Relaxed structures: LaRe on amorphous HfO2

The learned potential PET-MAD made the oxide and the electrode by melting and quenching. DFT then relaxed the atoms toward forces of 0.1 eV/Å.

A periodic stack of oxide and electrode (Hf42La24O84Re23), relaxed in r2SCAN:
173
Lattice="10.5 0 0 0 10.5 0 0 0 25.9546" pbc="T T T"
O 1.601 6.072 0.122
O 9.692 10.485 0.14
O 6.951 1.028 0.199
O 4.043 3.524 0.26
Hf 2.973 1.722 0.365
Hf 6.246 2.861 0.73
O 4.272 8.589 0.921
Hf 5.559 10.217 0.881
Hf 5.772 6.857 0.996
O 1.635 8.519 1.046
O 8.154 3.608 1.105
O 7.059 8.737 1.148
O 9.934 5.392 1.215
O 3.851 6.152 1.168
O 2.341 0.343 1.733
O 4.794 1.62 1.699
O 2.071 3.025 1.77
O 7.616 6.176 1.766
O 9.709 8.016 1.772
Hf 0.072 9.883 1.823
Hf 0.002 3.532 1.899
Hf 0.786 6.749 1.883
O 5.598 4.318 2.208
Hf 3.6 4.478 2.26
O 10.366 1.444 2.471
O 8.645 10.066 2.827
O 6.938 2.304 2.938
Hf 3.189 9.212 2.898
O 5.198 9.999 2.92
Hf 7.961 8.028 3.024
O 5.861 7.237 3.074
Hf 7.394 4.479 3.176
O 1.039 5.123 3.178
O 2.159 7.483 3.309
Hf 1.771 1.645 3.482
O 9.17 3.467 3.726
O 1.085 9.945 3.714
Hf 8.59 1.311 3.768
Hf 5.205 1.393 3.784
O 3.673 2.958 3.795
O 3.86 5.524 4.001
O 3.355 0.408 4.213
O 7.968 6.128 4.264
O 9.674 7.992 4.34
O 6.082 4.491 4.849
O 6.868 0.827 4.915
Hf 0.525 3.982 4.883
O 7.132 8.421 5.02
O 3.749 8.502 5.037
Hf 5.958 6.624 5.07
Hf 2.659 6.769 5.142
O 1.059 2.142 5.288
O 9.294 0.341 5.417
Hf 0.224 9.348 5.523
Hf 4.163 4.007 5.572
O 4.537 1.889 5.894
O 2.19 4.755 5.868
Hf 9.052 6.829 5.953
O 0.912 7.329 6.094
O 9.776 4.927 6.221
Hf 3.752 10.307 6.158
O 4.382 6.146 6.349
Hf 7.492 9.963 6.28
O 1.794 10.028 6.649
O 7.195 6.406 6.82
O 9.136 8.744 6.888
O 5.547 9.841 6.972
La 5.289 2.002 8.222
La 8.208 4.556 8.241
La 1.134 5.659 8.201
La 5.098 5.995 8.71
La 1.569 0.649 8.803
La 8.854 8.295 9.421
La 4.967 9.553 9.573
Re 3.51 3.704 10.284
La 8.654 1.998 10.483
Re 5.927 3.611 10.59
Re 9.976 5.442 10.932
Re 1.03 7.76 11.003
Re 3.602 1.405 11.171
Re 7.413 5.411 11.22
Re 1.981 5.457 11.168
Re 6.671 7.817 11.323
Re 2.193 9.879 11.502
Re 6.016 1.35 11.609
La 0.988 2.665 11.883
Re 10.19 10.098 11.951
Re 7.584 9.963 12.063
La 4.105 7.09 12.439
Re 9.129 7.229 12.387
La 4.638 3.79 13.392
Re 0.971 8.083 13.46
La 9.169 4.236 13.673
Re 6.896 6.254 13.663
La 4.669 10.207 13.651
Re 1.638 5.725 13.754
Re 7.046 8.685 14.231
Re 9.451 9.268 14.302
La 1.294 0.687 14.535
La 7.801 1.432 14.636
Re 1.229 3.673 15.099
Re 5.304 6.817 15.56
Re 3.368 5.314 15.714
La 9.165 6.88 15.778
La 2.602 8.152 16.042
Re 9.285 0.037 16.507
La 6.627 4.598 16.58
Re 0.057 2.294 16.937
La 3.391 2.258 16.869
La 6.519 9.467 17.461
La 0.835 5.059 17.614
La 8.453 2.668 18.724
La 4.126 5.878 18.662
La 10.049 9.47 18.942
O 3.034 1.379 19.116
O 10.027 6.987 19.148
O 6.609 4.689 19.242
O 7.542 8.308 19.36
Hf 1.21 2.222 19.525
Hf 8.1 6.331 19.503
O 5.464 10.134 19.799
O 1.719 4.177 19.883
O 9.984 1.53 20.352
O 9.343 4.857 20.429
Hf 4.219 0.958 20.675
Hf 0.626 6.167 20.7
O 4.586 3.128 20.774
O 2.843 6.133 21.067
O 6.662 6.412 21.088
Hf 6.715 9.097 21.052
O 8.833 9.726 21.141
Hf 6.23 4.324 21.221
O 2.955 9.838 21.337
O 7.747 2.981 21.433
O 1.014 8.01 21.54
O 2.217 2.044 21.61
Hf 2.875 4.047 21.76
O 6.7 0.49 21.968
Hf 8.742 1.152 21.959
O 5.09 8.15 22.122
Hf 3.029 7.893 22.188
Hf 9.15 4.461 22.437
O 0.83 4.725 22.35
Hf 9.8 8.519 22.544
O 4.734 4.946 22.556
O 4.292 1.043 22.787
O 0.207 0.147 22.913
O 7.692 8.336 22.859
Hf 2.316 0.385 22.999
O 7.291 5.059 23.082
O 9.651 2.627 23.18
Hf 6.368 6.912 23.269
O 2.268 6.585 23.755
Hf 5.973 0.83 23.948
O 2.801 3.839 23.883
O 2.763 9.037 23.939
O 8.308 0.484 23.957
Hf 1.161 4.962 24.43
O 9.653 5.196 24.355
O 5.929 2.823 24.479
Hf 4.725 4.479 24.538
O 9.788 8.322 24.46
Hf 10.212 1.389 24.709
O 4.786 6.694 24.741
O 1.735 1.124 24.825
O 6.159 9.479 24.76
O 7.418 7.091 25.178
Hf 8.141 9.17 25.226
O 4.363 0.653 25.373
Hf 2.906 7.612 25.509
O 0.281 3.077 25.747
O 6.286 4.923 25.838
Hf 8.345 5.377 25.915

A periodic stack of oxide and electrode (Hf42La24O84Re23), relaxed in r2SCAN:
173
Lattice="10.5 0 0 0 10.5 0 0 0 26.4197" pbc="T T T"
O 4.712 9.326 0.11
O 5.685 3.844 0.182
O 9.815 0.068 0.344
O 7.413 9.054 0.39
Hf 1.495 0.175 0.49
O 8.11 5.565 0.547
O 9.644 7.727 0.578
Hf 8.006 3.512 0.702
Hf 4.637 5.613 0.668
O 3.145 7.118 0.914
Hf 1.033 7.11 1.095
O 5.721 1.271 1.203
Hf 4.032 2.687 1.247
Hf 7.784 7.371 1.449
O 10.083 3.359 1.716
O 5.741 7.079 1.666
O 2.084 3.095 1.851
O 2.732 9.83 1.93
Hf 4.328 8.604 2.019
Hf 9.377 1.309 2.109
O 0.804 0.703 2.375
O 4.442 4.522 2.386
O 7.652 2.75 2.565
O 0.668 5.622 2.573
O 0.753 8.09 2.876
O 8.024 0.154 3.054
O 5.306 9.881 3.144
Hf 6.235 1.263 3.195
O 4.294 2.089 3.194
O 8.593 7.945 3.162
Hf 0.852 3.656 3.387
Hf 1.567 9.767 3.641
O 7.778 5.511 3.776
O 3.464 8.08 3.864
O 9.768 2.283 4.047
Hf 10.132 6.726 4.064
Hf 4.353 3.855 4.312
Hf 8.259 3.651 4.629
O 2.497 4.679 4.568
O 6.248 2.937 4.66
O 10.332 9.982 4.708
O 10.129 4.741 4.776
Hf 8.153 9.405 4.757
O 2.864 10.432 5.026
O 6.496 0.324 5.109
O 5.017 5.664 5.069
O 6.442 8.289 5.106
Hf 4.739 9.481 5.162
Hf 3.148 6.633 5.339
Hf 6.991 6.354 5.373
O 1.125 7.105 5.433
O 1.357 2.36 5.465
O 8.883 7.481 5.62
Hf 10.055 1.3 5.985
O 8.198 2.232 6.215
O 4.15 2.784 6.175
O 7.717 4.792 6.319
O 4.015 8.041 6.436
Hf 5.958 1.808 6.486
O 8.745 10.115 6.62
Hf 2.777 1.262 6.742
La 1.067 4.408 6.815
O 4.686 0.179 6.86
O 0.949 0.261 7.161
La 10.498 8.559 7.161
La 8.188 3.541 8.384
La 4.114 8.732 8.688
La 4.183 3.802 8.766
La 7.446 10.467 9.08
La 0.858 1.32 9.458
Re 4.024 1.069 9.777
La 7.309 7.029 9.775
Re 8.546 1.914 10.905
Re 5.912 2.256 10.902
Re 5.922 8.904 11.285
Re 3.002 2.129 11.72
La 4.474 5.645 11.686
La 9.465 8.712 11.841
La 2.216 9.266 11.803
La 1.054 4.676 12.289
Re 0.189 1.671 12.44
La 7.968 4.202 12.493
Re 4.543 0.085 12.569
Re 7.091 7.3 12.824
Re 4.92 2.928 13.088
La 7.409 0.713 13.153
Re 4.724 8.382 13.85
Re 2.839 6.675 14.031
Re 2.245 1.428 14.063
Re 10.448 10.355 14.145
Re 5.688 5.928 14.33
Re 9.024 6.451 14.275
Re 0.603 7.961 14.606
Re 10.301 2.733 14.709
Re 2.653 9.492 14.708
Re 3.573 4.466 14.885
Re 0.615 5.244 15.098
Re 6.068 3.631 15.313
Re 8.559 4.259 15.528
La 7.641 8.727 15.521
La 4.75 0.816 15.69
Re 1.934 3.035 15.966
La 8.265 1.387 16.588
La 3.204 7.191 16.853
La 1.135 0.384 17.026
La 6.925 5.682 17.222
La 10.12 7.072 17.541
La 4.043 3.531 18.103
La 10.406 3.719 18.683
O 1.784 7.621 19.052
O 1.464 0.223 19.436
O 3.852 5.426 19.664
O 9.335 7.894 19.874
La 7.107 8.828 19.943
O 4.042 2.083 19.971
Hf 0.654 8.975 20.093
Hf 1.959 6.009 20.34
O 1.305 2.901 20.452
O 5.247 10.165 20.539
Hf 2.408 1.309 20.839
O 6.329 3.697 20.769
Hf 5.494 5.564 20.793
O 9.309 3.941 20.875
O 7.604 0.727 20.961
Hf 9.507 6.173 21.029
Hf 5.726 1.626 21.09
O 5.344 7.669 21.33
O 2.359 9.383 21.504
O 0.745 7.316 21.559
O 7.485 5.94 21.817
O 10.262 9.82 21.753
O 2.374 4.935 22.077
Hf 4.27 9.322 22.051
O 4.122 0.936 22.342
Hf 0.668 3.711 22.301
Hf 7.937 3.8 22.311
O 7.603 8.78 22.404
Hf 8.607 0.075 22.562
O 1.734 1.855 22.723
O 6.559 2.315 22.847
O 5.004 5.616 22.789
O 9.679 5.092 23.038
O 9.225 2.187 23.127
Hf 0.997 8.739 23.235
Hf 6.441 7.182 23.263
O 2.433 7.234 23.846
O 5.086 8.667 23.83
Hf 3.159 5.221 23.903
O 4.016 3.322 24.047
O 2.704 9.878 24.107
Hf 3.087 1.462 24.201
O 7.353 4.544 24.212
O 10.256 10.16 24.211
O 1.455 4.096 24.305
O 10.19 7.565 24.273
Hf 5.934 3.1 24.592
O 7.861 10.455 24.603
O 5.099 1.13 24.774
O 7.772 7.245 24.797
Hf 9.229 5.725 24.952
Hf 9.376 1.557 25.206
O 4.587 6.418 25.199
Hf 3.529 8.246 25.247
Hf 9.101 8.92 25.436
O 0.899 1.801 25.631
O 9.503 3.673 25.592
O 7.36 2.104 25.704
Hf 6.247 0.137 26.032
O 0.492 5.69 26.194
O 1.582 8.777 26.195
O 3.126 1.358 26.388
Hf 1.069 3.75 26.412
O 3.091 4.414 26.386

A periodic stack of oxide and electrode (Hf42La24O84Re23), relaxed in r2SCAN:
173
Lattice="10.5 0 0 0 10.5 0 0 0 25.8533" pbc="T T T"
Hf 1.071 0.514 0.023
Hf 8.974 8.926 0.22
Hf 6.333 1.239 0.257
Hf 5.983 5.716 0.251
Hf 3.89 8.338 0.286
O 0.007 7.728 0.693
O 2.672 10.084 0.914
O 0.212 2.087 1.124
O 7.877 0.131 1.241
O 4.979 4.177 1.244
O 2.351 4.884 1.193
O 5.167 9.754 1.246
O 10.349 4.795 1.29
O 7.686 5.147 1.31
O 7.553 8.037 1.291
O 4.743 6.831 1.417
O 2.362 7.467 1.581
O 10.474 10.033 1.7
O 3.023 2.346 1.809
O 5.524 1.626 2.107
Hf 1.16 3.465 2.399
Hf 3.724 0.406 2.493
Hf 9.339 1.154 2.494
Hf 6.748 9.319 2.553
Hf 0.842 8.344 2.748
Hf 3.441 6.18 2.941
O 8.89 3.05 3.005
Hf 4.702 3.277 3.044
Hf 8.899 5.348 2.959
O 9.645 7.267 3.272
O 2.816 4.191 3.591
O 2.534 9.621 3.59
O 7.999 0.042 3.702
O 0.54 1.791 3.686
O 5.197 5.12 3.771
O 0.142 4.625 3.898
O 5.23 10.127 3.883
O 1.802 6.862 3.992
O 4.494 7.532 3.981
O 7.166 7.992 4.113
O 3.185 1.515 4.364
O 0.087 9.498 4.436
O 7.8 5.235 4.58
O 5.601 2.534 4.809
Hf 6.111 6.491 5.009
Hf 1.46 0.404 5.109
Hf 9.862 2.958 5.143
Hf 8.961 8.379 5.093
Hf 6.627 0.65 5.229
Hf 4.028 9.025 5.317
O 8.066 2.171 5.53
Hf 1.131 5.606 5.516
Hf 3.339 3.175 5.668
O 1.298 3.524 5.822
O 10.213 7.032 5.991
O 3.054 5.293 6.144
O 7.938 9.845 6.22
O 0.071 1.305 6.289
O 2.354 9.532 6.322
Hf 6.689 3.527 6.367
O 4.907 7.547 6.437
O 5.205 10.255 6.437
O 6.478 5.485 6.884
O 4.782 3.453 7.067
La 8.883 6.009 7.655
La 8.737 0.957 7.903
La 6.526 8.599 7.897
La 4.24 5.607 8.042
La 1.145 2.865 8.245
La 4.811 1.359 8.402
La 1.606 8.987 8.69
Re 9.16 9.359 10.015
Re 4.116 9.481 10.207
Re 2.416 0.891 10.369
Re 6.773 9.946 10.416
La 7.964 3.197 10.634
Re 10.392 0.852 10.712
Re 3.087 3.181 10.845
La 4.797 4.999 11.421
La 1.182 5.244 11.549
La 8.432 7.447 12.046
Re 8.345 0.313 12.229
La 5.103 1.151 12.282
Re 1.433 2.278 12.645
La 4.875 8.174 12.58
La 1.177 9.492 12.715
Re 9.479 2.487 12.802
Re 3.439 3.585 13.713
Re 3.476 5.913 14.374
La 6.878 4.648 14.517
Re 8.814 9.852 14.453
Re 7.489 1.594 14.588
Re 10.118 1.462 14.939
La 0.545 4.685 14.914
Re 10.067 7.718 14.903
Re 3.763 9.946 14.855
Re 2.231 1.602 15.013
Re 4.963 1.921 14.983
Re 7.559 7.573 15.131
Re 2.106 7.869 15.194
Re 5.02 7.55 15.408
Re 6.24 9.967 15.44
Re 0.985 9.976 16.091
La 4.015 3.951 16.819
La 4.016 0.163 17.493
La 7.537 2.553 17.528
La 9.671 6.32 17.504
La 8.413 9.732 17.494
La 0.844 2.415 17.847
La 2.908 6.82 17.795
La 6.434 6.754 17.843
Hf 1.051 9.394 18.886
O 3.024 2.8 19.022
O 0.786 7.32 19.145
O 9.372 2.511 19.244
O 3.074 8.949 19.233
O 4.723 5.672 19.488
O 7.588 0.178 19.727
O 9.339 5.166 19.703
O 9.714 9.438 19.811
O 4.744 0.669 19.924
O 1.209 0.801 19.902
O 6.694 3.053 19.98
O 6.088 8.002 20.032
Hf 3.189 4.422 20.263
Hf 9.549 0.902 20.511
Hf 4.516 9.224 20.626
Hf 3.01 1.551 20.706
Hf 0.208 6.27 20.796
Hf 8.487 3.646 20.894
Hf 7.891 8.837 20.892
Hf 6.527 1.349 21.07
O 1.505 4.682 21.283
Hf 5.535 6.292 21.262
O 9.104 7.339 21.531
O 6.091 9.863 21.916
O 3.194 10.191 21.923
O 9.929 2.293 22.015
O 4.405 4.757 21.969
O 7.016 5.012 21.96
O 4.125 7.677 21.969
O 1.185 7.517 22.133
O 8.607 10.493 22.169
O 4.757 2 22.305
O 9.709 4.91 22.327
O 2.134 2.151 22.51
O 6.814 7.47 22.457
O 7.298 2.502 22.734
Hf 0.812 3.625 23.008
Hf 2.506 8.473 23.091
Hf 5.671 3.724 23.171
Hf 8.443 6.308 23.227
Hf 3.444 0.958 23.704
Hf 8.734 1.363 23.739
Hf 6.281 8.899 23.805
O 1.798 10.134 24.118
O 4.348 9.607 24.335
O 9.953 2.942 24.423
O 8.241 8.086 24.407
O 7.052 0.131 24.531
O 1.87 4.544 24.546
O 7.362 5.029 24.545
O 4.756 4.718 24.696
O 9.89 5.794 24.756
O 2.514 7.406 24.829
O 4.85 2.092 24.934
O 9.771 0.087 24.989
O 5.519 7.47 25.039
O 2.311 1.954 25.117
O 7.746 2.488 25.626
Hf 8.942 4.207 25.705
Hf 3.377 3.595 25.768
Hf 1.156 6.149 25.837
